Relaxed point defects in Y7ScO12 (C2/c)

Each is one defect in a periodic cell, named by the atoms that it adds and removes. Nearby atoms may have rearranged, and its site needn't be the most stable one. Unless it was free, the lattice is the bulk crystal's, which may come from another functional.

Zr in place of one Y atom (O48Sc4Y27Zr, charge -1), loosely relaxed in r2SCAN:
80
Lattice="-7.4133 0 7.4506 0 -10.5176 0 7.42 0 7.4553" pbc="T T T"
Y 1.552 -2.66 1.595
O -0.387 -1.439 1.594
O 0.231 -9.097 1.696
O -0.115 -4.198 2.004
Y 2.087 -7.937 2.107
Zr -1.81 -2.849 2.241
O -2.048 -6.614 3.399
O 2.055 -1.436 3.434
Y 0.141 -0.128 3.464
O 1.676 -6.307 3.627
Sc 3.67 -10.51 3.71
Y 3.698 -5.252 3.719
Y -3.58 -0.099 3.741
O -1.677 -9.4 3.808
Y -0.291 -5.293 3.969
O -2.153 -3.947 4.043
O 2.037 -9.194 4.051
Y -2.112 -7.884 5.358
O 3.958 -6.714 5.436
O -4.007 -9.169 5.535
O 3.387 -3.862 5.527
O -3.517 -1.511 5.512
Y 1.867 -7.58 5.589
Y -5.556 -7.518 5.588
O 0.329 -3.866 5.633
Y 1.861 -2.212 5.575
O 0.046 -0.832 5.581
O -0.236 -6.737 5.747
O -3.654 -6.237 5.68
Y -1.54 -2.507 5.686
O 3.768 -0.938 5.657
O 5.868 -3.901 7.024
O 1.709 -9.17 7.148
O -5.769 -3.95 7.144
O -1.622 -9.078 7.215
Y 4.039 -5.217 7.25
Y -3.428 -0.031 7.238
O 5.405 -9.454 7.345
O -2.015 -4.214 7.349
Y -0.005 -5.237 7.435
Sc 7.359 -5.236 7.409
Sc 0.025 -10.509 7.464
O 2.042 -6.285 7.547
O -5.416 -1.063 7.531
Y 3.45 -10.51 7.663
O -5.787 -6.723 7.696
Y -3.985 -5.255 7.666
O 1.666 -1.439 7.725
O -1.632 -1.319 7.747
O 5.756 -6.598 7.77
Y 1.626 -7.907 9.073
O -3.778 -9.565 9.21
O -0.31 -6.641 9.25
O 0.26 -3.782 9.153
Y -1.852 -8.28 9.313
Y 5.569 -8.215 9.307
O 3.794 -4.236 9.267
Y -1.86 -2.948 9.258
O 4.095 -1.457 9.306
O 0.085 -9.539 9.421
O -3.398 -6.648 9.373
O -3.978 -3.789 9.448
O 3.49 -9.098 9.475
Y 2.139 -2.671 9.544
O -2.046 -1.329 10.811
O 2.082 -6.714 10.924
Y 0.27 -5.252 10.94
O 1.747 -1.086 11.07
Sc 3.706 -5.307 11.176
O -1.704 -4.209 11.204
O -2.081 -9.092 11.415
Y -0.26 -0.033 11.364
O 2.038 -3.956 11.485
Y -2.105 -2.615 12.764
O -0.056 -6.228 12.929
O 0.32 -9.139 13.043
Y 1.847 -2.342 13.036
O -0.229 -1.472 13.133
Y -1.597 -7.876 13.259
Y 0.009 -10.515 14.843

Zr in place of one Y atom (O48Sc4Y27Zr, atomic moments summing to 0.6 μB), loosely relaxed in r2SCAN:
80
Lattice="-7.4133 0 7.4506 0 -10.5176 0 7.42 0 7.4553" pbc="T T T"
O 0.235 -9.048 1.733
O -0.315 -1.377 1.816
Y -1.845 -8.195 1.894
O 0.065 -4.313 1.963
Y 0.282 -10.496 3.521
O -2.068 -6.639 3.506
O 2.085 -1.434 3.467
Y -3.682 -10.495 3.727
O 1.671 -6.323 3.676
Y 3.692 -5.252 3.757
O -1.679 -9.36 3.937
Y -0.292 -5.286 3.947
O 2.06 -9.197 4.044
O -2.09 -3.834 3.961
Y 5.31 -2.609 5.355
O -3.454 -1.455 5.42
O -3.944 -9.042 5.53
Zr -2.164 -7.781 5.451
O 3.942 -6.747 5.464
O -0.049 -0.993 5.476
Y 1.846 -7.591 5.59
O -3.639 -6.216 5.615
O 0.309 -3.921 5.639
O 3.397 -3.874 5.568
Y -5.556 -2.318 5.586
Y 1.862 -2.25 5.583
O -0.321 -6.816 5.698
O 3.778 -0.946 5.681
Y -1.591 -2.623 5.818
O -1.558 -9.154 7.03
O 1.685 -9.2 7.13
O -5.73 -3.953 7.12
Y 3.977 -5.287 7.235
O 5.8 -3.832 7.204
Y -3.406 -0.02 7.202
O 5.42 -9.455 7.386
O -2.03 -4.158 7.368
Sc 0.018 -0.021 7.425
Y -7.408 -10.516 7.452
O 1.97 -6.326 7.513
Sc -7.393 -5.254 7.452
Y -0.091 -5.317 7.458
O -5.39 -1.056 7.514
Y 3.445 -10.502 7.673
O -5.772 -6.708 7.704
Y -3.906 -5.333 7.699
O 1.648 -1.447 7.694
O 5.755 -6.591 7.807
O -1.657 -1.326 7.768
Y 1.593 -7.908 9.071
Y -5.804 -2.655 9.06
O -3.754 -9.562 9.179
Y -1.868 -8.239 9.175
O 3.643 -4.307 9.211
O 0.235 -3.797 9.151
O -0.303 -6.649 9.3
Y 5.571 -3.025 9.309
Y -1.861 -2.939 9.316
O 0.038 -9.565 9.365
O 4.041 -1.371 9.383
O 3.48 -9.037 9.475
O -3.419 -6.64 9.494
O -3.95 -3.808 9.464
Y 2.11 -2.639 9.55
Y -5.296 -7.908 9.573
O 2.079 -6.682 10.916
O -2.036 -1.324 10.855
Y 0.27 -5.236 10.953
O 1.716 -1.031 11.097
Sc -3.679 -10.501 11.165
Sc 3.689 -5.248 11.155
O -1.699 -4.193 11.265
Y -0.282 -10.514 11.377
O -2.077 -9.067 11.4
O 2.048 -3.923 11.489
Y 1.844 -7.472 13.037
O -0.063 -6.208 12.953
O 0.343 -9.133 13.085
O -0.233 -1.465 13.186
Y -1.595 -7.878 13.277

Zr in place of one Y atom (O48Sc4Y27Zr, charge -3), loosely relaxed in r2SCAN:
80
Lattice="-7.4133 0 7.4506 0 -10.5176 0 7.42 0 7.4553" pbc="T T T"
O -0.426 -1.436 1.579
O 0.233 -9.093 1.709
Y 1.481 -2.709 1.71
Y -1.848 -8.193 1.873
O -0.19 -4.378 1.865
Y 2.078 -7.922 2.138
Zr -1.788 -2.804 2.332
O -2.034 -6.58 3.407
O 2.172 -1.3 3.351
Y 0.118 -0.166 3.469
O 1.68 -6.275 3.649
Sc 3.671 -10.474 3.727
Sc -3.682 -5.288 3.733
Y 3.696 -5.24 3.735
Y -3.528 -0.139 3.746
O -1.663 -9.361 3.82
Y -0.233 -5.145 3.987
O 2.064 -9.134 4.084
O -2.181 -3.936 4.134
Y -2.094 -7.855 5.358
O 3.951 -6.703 5.452
O 3.378 -3.848 5.521
Y 1.814 -2.238 5.464
O -3.989 -9.154 5.572
Y -5.544 -7.524 5.595
Y 1.851 -7.549 5.613
Y -5.566 -2.335 5.627
O -3.534 -1.499 5.575
O 0.052 -0.778 5.586
O -3.652 -6.234 5.707
Y -1.514 -2.475 5.681
O 3.76 -0.93 5.66
O -0.234 -6.706 5.764
O 0.347 -3.865 5.872
O 5.859 -3.939 6.93
O -1.615 -9.052 7.236
O 1.711 -9.149 7.168
O -5.774 -3.951 7.161
Y 4.04 -5.196 7.267
Y -3.445 -0.019 7.265
O 5.406 -9.457 7.354
Sc 7.346 -5.232 7.436
O -2.046 -4.221 7.407
Sc 0.04 -10.509 7.476
Y -0.04 -5.249 7.488
O 2.042 -6.28 7.589
O -5.43 -1.056 7.575
O -5.782 -6.742 7.701
Y -4.003 -5.24 7.684
O 1.633 -1.425 7.733
Y 3.439 -0.008 7.669
O 5.719 -6.614 7.76
O -1.631 -1.296 7.768
Y 1.642 -7.905 9.105
O -3.77 -9.514 9.221
O 0.242 -3.773 9.196
Y -1.843 -8.268 9.33
O -0.303 -6.65 9.315
O 3.793 -4.233 9.293
Y -1.874 -2.933 9.268
O 4.053 -1.451 9.285
O 0.099 -9.533 9.439
O -3.396 -6.635 9.387
O 3.506 -9.085 9.476
O -3.995 -3.783 9.477
Y 2.133 -2.66 9.547
O -2.015 -1.306 10.821
O 2.094 -6.706 10.943
Y 0.274 -5.242 10.976
O 1.75 -1.094 11.094
O -1.709 -4.194 11.21
O -2.046 -9.062 11.424
Y -0.236 -0.023 11.38
O 2.032 -3.946 11.508
Y -2.119 -2.595 12.763
O -0.058 -6.267 12.912
O 0.33 -9.144 13.068
O -0.232 -1.465 13.15
Y -1.599 -7.871 13.273
Y 0.019 0.001 14.869

Zr in place of one Y atom (O48Sc4Y27Zr, charge -2, atomic moments summing to 0.6 μB), relaxed in r2SCAN:
80
Lattice="-7.4133 0 7.4506 0 -10.5176 0 7.42 0 7.4553" pbc="T T T"
O -0.411 -1.432 1.602
O 0.235 -9.088 1.709
Y 1.508 -2.688 1.672
Y -1.847 -8.197 1.871
O -0.172 -4.318 1.903
Y 2.083 -7.918 2.131
Zr -1.796 -2.831 2.288
O -2.031 -6.588 3.413
O 2.135 -1.337 3.392
Y 0.151 -0.128 3.473
O 1.677 -6.279 3.647
Sc 3.672 -10.481 3.725
Sc -3.693 -5.292 3.736
Y 3.698 -5.241 3.736
Y -3.565 -0.108 3.75
O -1.668 -9.386 3.819
Y -0.256 -5.198 3.992
O 2.052 -9.152 4.076
O -2.171 -3.931 4.105
Y -2.099 -7.866 5.362
O 3.952 -6.704 5.452
O 3.379 -3.849 5.53
Y 1.834 -2.22 5.514
O -3.518 -1.499 5.547
O -3.998 -9.16 5.557
Y 1.857 -7.556 5.611
Y -5.552 -7.516 5.598
Y -5.566 -2.334 5.616
O 0.044 -0.799 5.587
O -3.651 -6.234 5.704
Y -1.526 -2.498 5.713
O 3.762 -0.929 5.666
O -0.235 -6.713 5.761
O 0.333 -3.867 5.797
O 5.855 -3.916 6.977
O 1.711 -9.155 7.167
O -1.62 -9.06 7.231
O -5.774 -3.945 7.164
Y 4.037 -5.202 7.265
Y -3.438 -0.021 7.261
O 5.407 -9.454 7.361
Sc 7.345 -5.227 7.436
O -2.036 -4.21 7.392
Sc 0.036 -10.507 7.476
Y -0.028 -5.242 7.479
O 2.039 -6.278 7.58
O -5.421 -1.063 7.57
O -5.785 -6.729 7.705
Y -3.998 -5.242 7.683
O 1.649 -1.432 7.726
Y 3.445 0.001 7.674
O 5.73 -6.605 7.77
O -1.632 -1.301 7.769
Y 1.634 -7.901 9.1
O -3.774 -9.528 9.221
O 0.248 -3.772 9.186
Y -1.847 -8.268 9.329
O -0.306 -6.643 9.299
O 3.79 -4.233 9.288
Y -1.87 -2.935 9.276
O 4.071 -1.448 9.306
O 0.094 -9.534 9.435
O -3.396 -6.634 9.387
O 3.498 -9.085 9.485
O -3.99 -3.78 9.474
Y 2.136 -2.661 9.552
O -2.027 -1.309 10.825
O 2.092 -6.703 10.941
Y 0.272 -5.242 10.971
O 1.749 -1.084 11.09
O -1.707 -4.196 11.217
O -2.057 -9.067 11.425
Y -0.247 -0.022 11.381
O 2.037 -3.945 11.507
Y -2.114 -2.598 12.771
O -0.059 -6.251 12.922
O 0.327 -9.14 13.069
O -0.229 -1.465 13.151
Y -1.598 -7.869 13.274
Y 0.016 -10.515 14.867

Zr in place of one Y atom (O48Sc4Y27Zr, charge +1), loosely relaxed in HSE06:
80
Lattice="-7.4133 0 7.4506 0 -10.5176 0 7.42 0 7.4553" pbc="T T T"
Y 1.571 -2.649 1.618
O 0.246 -9.081 1.704
O -0.432 -1.48 1.812
Y -1.853 -8.212 1.862
O -0.045 -4.263 1.956
O -2.041 -6.576 3.41
Y 0.272 -10.505 3.501
O 2.05 -1.433 3.461
O 1.689 -6.307 3.638
Y -3.683 -0.008 3.746
O -1.691 -9.45 3.799
O -2.021 -3.732 3.842
O 2.029 -9.185 4.04
Y -0.267 -5.278 3.962
Y -2.111 -7.88 5.35
Y 5.287 -2.597 5.343
O 3.957 -6.728 5.438
O -4.02 -9.139 5.533
O 3.404 -3.874 5.541
O -3.46 -1.488 5.453
O -0.048 -0.944 5.498
Y 1.856 -7.573 5.588
Y -5.558 -7.493 5.586
O 0.309 -3.873 5.635
Y 1.858 -2.228 5.59
O -0.244 -6.729 5.739
O -3.646 -6.195 5.68
O 3.763 -0.942 5.679
Y -1.574 -2.596 5.833
O 1.683 -9.185 7.136
O -5.775 -3.936 7.141
O -1.627 -9.092 7.201
Y 3.98 -5.276 7.216
Y -3.427 -0.025 7.231
O 5.734 -3.731 7.335
O 5.405 -9.449 7.379
Sc -7.399 -5.29 7.443
O -2.01 -4.191 7.369
Y 7.397 -0.01 7.433
Sc 0.006 -10.514 7.457
O 2.025 -6.309 7.538
Y 0.001 -5.261 7.455
O -5.429 -1.071 7.538
Y 3.441 -10.505 7.675
O -5.808 -6.684 7.708
Y -3.983 -5.239 7.685
O 1.662 -1.432 7.718
O 5.754 -6.576 7.766
O -1.652 -1.338 7.769
Y 1.597 -7.913 9.07
O -3.767 -9.572 9.214
O 3.756 -4.266 9.223
O 0.269 -3.786 9.168
Y -1.85 -8.288 9.314
O -0.304 -6.646 9.269
Zr 5.564 -3.055 9.315
Y -1.849 -2.951 9.317
O 0.067 -9.571 9.412
O -3.395 -6.646 9.36
O 4.143 -1.477 9.366
O 3.468 -9.081 9.473
O -3.969 -3.784 9.459
Y -5.296 -7.913 9.559
Y 2.142 -2.65 9.562
O 2.107 -6.684 10.921
Y 0.284 -5.237 10.944
O -2.048 -1.336 10.861
O 1.731 -1.069 11.089
Sc -3.708 -10.513 11.171
Y -3.7 -5.26 11.172
Sc 3.7 -5.291 11.184
O -1.69 -4.193 11.261
O -2.074 -9.094 11.425
Y -0.271 -0.025 11.396
O 2.076 -3.937 11.488
O -0.053 -6.197 12.95
Y 1.858 -2.32 13.041
O 0.32 -9.139 13.096
O -0.241 -1.486 13.176
Y -1.59 -7.882 13.276

Zr in place of one Y atom (O48Sc4Y27Zr, atomic moments summing to 0.5 μB), relaxed in HSE06:
80
Lattice="-7.4133 0 7.4506 0 -10.5176 0 7.42 0 7.4553" pbc="T T T"
Y 1.567 -2.646 1.59
O -0.385 -1.457 1.631
O 0.238 -9.093 1.697
O -0.049 -4.241 1.993
Zr -1.838 -3.001 1.995
Y 2.099 -7.93 2.11
O -2.043 -6.609 3.403
O 2.046 -1.446 3.442
Y 0.197 -0.081 3.465
O 1.686 -6.318 3.639
Sc 3.688 -10.513 3.711
Y -3.62 -0.064 3.728
O -1.682 -9.426 3.79
O -2.109 -3.876 3.919
O 2.021 -9.203 4.039
Y -0.28 -5.292 3.964
Y -2.112 -7.889 5.345
Y 5.306 -2.606 5.343
O 3.957 -6.72 5.436
O -4.01 -9.152 5.525
O 3.413 -3.869 5.542
O -3.483 -1.496 5.473
O 0.011 -0.89 5.549
Y 1.862 -7.584 5.585
O 0.317 -3.869 5.623
Y 1.862 -2.221 5.577
O -0.239 -6.733 5.739
O -3.653 -6.22 5.68
Y -1.556 -2.556 5.741
O 3.769 -0.949 5.666
O 1.7 -9.179 7.143
O -5.778 -3.941 7.136
O -1.624 -9.087 7.202
Y 4.004 -5.251 7.235
Y -3.424 -0.028 7.225
O -2.011 -4.198 7.349
O 5.774 -3.746 7.309
O 5.407 -9.446 7.357
Y -0.007 -5.252 7.442
Sc 7.395 -5.252 7.443
O 2.031 -6.297 7.537
O -5.409 -1.067 7.513
Sc 0.019 -0.001 7.452
Y 3.448 -10.51 7.667
O -5.808 -6.692 7.708
Y -3.986 -5.247 7.675
O 1.67 -1.44 7.715
O -1.644 -1.334 7.749
O 5.754 -6.577 7.764
Y 1.611 -7.912 9.068
O -3.771 -9.571 9.208
O 3.761 -4.253 9.235
O 0.262 -3.79 9.158
Y -1.852 -8.288 9.306
Y 5.571 -8.214 9.305
O -0.307 -6.647 9.257
Y -1.853 -2.948 9.284
O 4.115 -1.479 9.321
O 0.073 -9.554 9.413
O -3.4 -6.651 9.363
O -3.966 -3.792 9.445
O 3.484 -9.092 9.465
Y 2.137 -2.658 9.55
O -2.047 -1.338 10.842
O 2.085 -6.703 10.923
Y 0.28 -5.243 10.939
O 1.743 -1.078 11.074
Y -3.708 -5.256 11.17
Sc 3.708 -5.3 11.184
O -1.695 -4.199 11.243
O -2.082 -9.09 11.417
Y -0.267 -0.026 11.374
O 2.057 -3.949 11.48
O -0.062 -6.19 12.946
Y 1.859 -7.5 13.042
Y 1.861 -2.327 13.027
O 0.314 -9.126 13.054
O -0.227 -1.477 13.139
Y -1.594 -7.875 13.268
Y 0.004 -0.006 14.857

Zr in place of one Y atom (O48Sc4Y27Zr, charge -1), relaxed in HSE06:
80
Lattice="-7.4133 0 7.4506 0 -10.5176 0 7.42 0 7.4553" pbc="T T T"
Y 1.549 -2.651 1.594
O -0.39 -1.441 1.606
O 0.233 -9.098 1.701
O -0.113 -4.189 2.004
Y 2.091 -7.936 2.114
Zr -1.814 -2.853 2.231
O -2.042 -6.615 3.402
O 2.051 -1.434 3.434
Y 0.145 -0.123 3.47
O 1.676 -6.309 3.635
Sc 3.674 -10.508 3.712
Y 3.699 -5.254 3.717
Y -3.582 -0.093 3.74
O -1.679 -9.399 3.803
Y -0.29 -5.287 3.97
O -2.147 -3.943 4.034
O 2.047 -9.186 4.053
Y -2.114 -7.886 5.353
O 3.962 -6.713 5.435
O -4.002 -9.162 5.538
O 3.394 -3.86 5.524
O -3.513 -1.501 5.513
Y 1.869 -7.575 5.589
Y -5.558 -7.514 5.587
O 0.323 -3.863 5.636
Y 1.862 -2.213 5.57
O 0.047 -0.849 5.579
O -0.238 -6.73 5.741
O -3.658 -6.238 5.685
Y -1.545 -2.517 5.69
O 3.768 -0.943 5.66
O 5.857 -3.905 7.019
O 1.708 -9.168 7.149
O -5.772 -3.944 7.145
O -1.626 -9.081 7.213
Y 4.041 -5.222 7.244
Y -3.429 -0.032 7.235
O 5.406 -9.45 7.354
Y -0.007 -5.241 7.437
Sc 7.355 -5.235 7.402
O -2.015 -4.219 7.365
Sc 0.023 -10.516 7.459
O 2.038 -6.288 7.541
O -5.42 -1.066 7.524
Y 3.447 -10.509 7.668
O -5.788 -6.72 7.698
Y -3.992 -5.255 7.673
O 1.674 -1.441 7.721
O -1.639 -1.323 7.748
O 5.754 -6.6 7.768
Y 1.621 -7.906 9.068
O -3.774 -9.565 9.21
O 0.267 -3.787 9.152
Y -1.851 -8.285 9.31
Y 5.571 -8.218 9.31
O -0.306 -6.647 9.253
O 3.789 -4.235 9.264
Y -1.858 -2.954 9.261
O 4.095 -1.458 9.31
O 0.081 -9.543 9.418
O -3.401 -6.654 9.373
O -3.982 -3.791 9.446
O 3.49 -9.095 9.467
Y 2.143 -2.665 9.549
O -2.042 -1.332 10.816
O 2.082 -6.71 10.92
Y 0.276 -5.25 10.935
O 1.748 -1.088 11.075
Sc 3.712 -5.304 11.177
O -1.702 -4.21 11.2
O -2.075 -9.088 11.414
Y -0.262 -0.03 11.368
O 2.04 -3.954 11.483
Y -2.105 -2.621 12.758
O -0.055 -6.231 12.92
Y 1.851 -2.332 13.033
O 0.314 -9.137 13.051
O -0.231 -1.469 13.129
Y -1.595 -7.879 13.265
Y 0.004 -0.002 14.852

Zr in place of one Y atom (O48Sc4Y27Zr, charge -2, atomic moments summing to 0.6 μB), loosely relaxed in HSE06:
80
Lattice="-7.4133 0 7.4506 0 -10.5176 0 7.42 0 7.4553" pbc="T T T"
O -0.409 -1.436 1.607
O 0.234 -9.092 1.716
Y 1.507 -2.682 1.668
Y -1.848 -8.2 1.871
O -0.171 -4.315 1.901
Y 2.085 -7.917 2.135
Zr -1.791 -2.824 2.298
O -2.032 -6.592 3.414
O 2.123 -1.335 3.397
Y 0.141 -0.13 3.481
Sc 3.668 -10.483 3.724
O 1.68 -6.281 3.654
Sc -3.689 -5.29 3.736
Y 3.699 -5.243 3.735
Y -3.559 -0.11 3.75
O -1.672 -9.381 3.815
Y -0.256 -5.201 3.988
O 2.053 -9.144 4.075
O -2.16 -3.935 4.099
Y -2.103 -7.865 5.359
O 3.954 -6.704 5.453
O 3.383 -3.847 5.522
Y 1.838 -2.22 5.519
O -3.516 -1.491 5.549
O -3.993 -9.153 5.557
Y 1.857 -7.552 5.611
Y -5.553 -7.511 5.6
Y -5.565 -2.327 5.614
O 0.052 -0.812 5.591
O -3.656 -6.234 5.707
Y -1.527 -2.498 5.707
O 3.76 -0.933 5.669
O -0.238 -6.707 5.757
O 0.333 -3.862 5.793
O 5.845 -3.92 6.971
O 1.712 -9.152 7.168
O -1.622 -9.062 7.23
O -5.776 -3.939 7.165
Y 4.04 -5.204 7.261
Y -3.436 -0.021 7.256
O 5.408 -9.451 7.368
Sc 7.34 -5.223 7.435
O -2.036 -4.211 7.403
Sc 0.036 -10.51 7.475
Y -0.026 -5.238 7.476
O 2.035 -6.281 7.571
O -5.427 -1.062 7.559
Y 3.443 -10.515 7.678
O -5.784 -6.725 7.708
Y -4.004 -5.241 7.688
O 1.657 -1.431 7.732
O 5.729 -6.607 7.767
O -1.635 -1.304 7.767
Y 1.631 -7.9 9.094
O -3.772 -9.528 9.22
O 0.255 -3.778 9.189
Y -1.847 -8.273 9.328
O -0.301 -6.648 9.297
O 3.795 -4.228 9.29
Y -1.868 -2.94 9.277
O 4.072 -1.448 9.312
O 0.09 -9.536 9.435
O -3.4 -6.639 9.388
O 3.498 -9.086 9.481
O -3.996 -3.786 9.474
Y 2.142 -2.658 9.559
O -2.027 -1.313 10.828
O 2.094 -6.702 10.94
Y 0.279 -5.243 10.965
O 1.752 -1.087 11.095
O -1.706 -4.196 11.21
O -2.056 -9.069 11.425
Y -0.251 -0.022 11.384
O 2.039 -3.943 11.506
Y -2.114 -2.604 12.766
O -0.057 -6.252 12.918
O 0.321 -9.137 13.072
O -0.23 -1.462 13.145
Y -1.597 -7.872 13.278
Y 0.012 0 14.87

Zr in place of one Y atom (O48Sc4Y27Zr, charge -3), loosely relaxed in HSE06:
80
Lattice="-7.4133 0 7.4506 0 -10.5176 0 7.42 0 7.4553" pbc="T T T"
O -0.425 -1.436 1.584
O 0.233 -9.096 1.715
Y 1.479 -2.701 1.716
Y -1.848 -8.197 1.874
O -0.188 -4.377 1.862
Y 2.081 -7.92 2.142
Zr -1.782 -2.794 2.344
O -2.039 -6.584 3.407
O 2.161 -1.286 3.357
Y 0.106 -0.168 3.478
Sc 3.666 -10.473 3.727
O 1.684 -6.275 3.655
Sc -3.677 -5.286 3.733
Y 3.695 -5.24 3.734
Y -3.524 -0.14 3.745
O -1.669 -9.357 3.815
Y -0.229 -5.141 3.982
O 2.073 -9.12 4.083
O -2.171 -3.94 4.127
Y -2.097 -7.855 5.354
O 3.955 -6.703 5.452
O 3.38 -3.848 5.515
Y 1.812 -2.242 5.46
O -3.985 -9.149 5.57
Y -5.544 -7.519 5.597
Y 1.851 -7.542 5.612
Y -5.565 -2.327 5.627
O -3.53 -1.493 5.574
O 0.057 -0.79 5.59
O -3.658 -6.233 5.71
Y -1.515 -2.478 5.675
O 3.756 -0.934 5.661
O -0.236 -6.701 5.76
O 0.343 -3.861 5.874
O 5.849 -3.946 6.923
O -1.617 -9.055 7.233
O 1.712 -9.147 7.169
O -5.777 -3.946 7.164
Y 4.044 -5.199 7.262
Y -3.443 -0.02 7.258
O 5.408 -9.455 7.361
Sc 7.341 -5.227 7.436
O -2.048 -4.226 7.421
Sc 0.041 -10.514 7.474
Y -0.039 -5.245 7.485
O 2.039 -6.283 7.581
O -5.434 -1.053 7.565
O -5.781 -6.738 7.703
Y -4.01 -5.238 7.691
O 1.64 -1.423 7.739
Y 3.437 -0.009 7.672
O 5.718 -6.618 7.757
O -1.633 -1.3 7.766
Y 1.639 -7.904 9.098
O -3.768 -9.513 9.218
O 0.248 -3.779 9.2
Y -1.844 -8.273 9.326
O -0.298 -6.655 9.314
O 3.795 -4.229 9.292
Y -1.872 -2.94 9.27
O 4.052 -1.448 9.292
O 0.095 -9.536 9.437
O -3.399 -6.639 9.389
O 3.505 -9.084 9.471
O -4.001 -3.787 9.479
Y 2.139 -2.655 9.554
O -2.016 -1.31 10.825
O 2.098 -6.705 10.941
Y 0.281 -5.243 10.971
O 1.751 -1.097 11.099
O -1.708 -4.196 11.205
O -2.041 -9.063 11.42
Y -0.241 -0.026 11.383
O 2.036 -3.945 11.509
Y -2.121 -2.602 12.758
O -0.055 -6.272 12.907
O 0.327 -9.143 13.07
O -0.235 -1.463 13.146
Y -1.596 -7.876 13.276
Y 0.016 -0.002 14.872
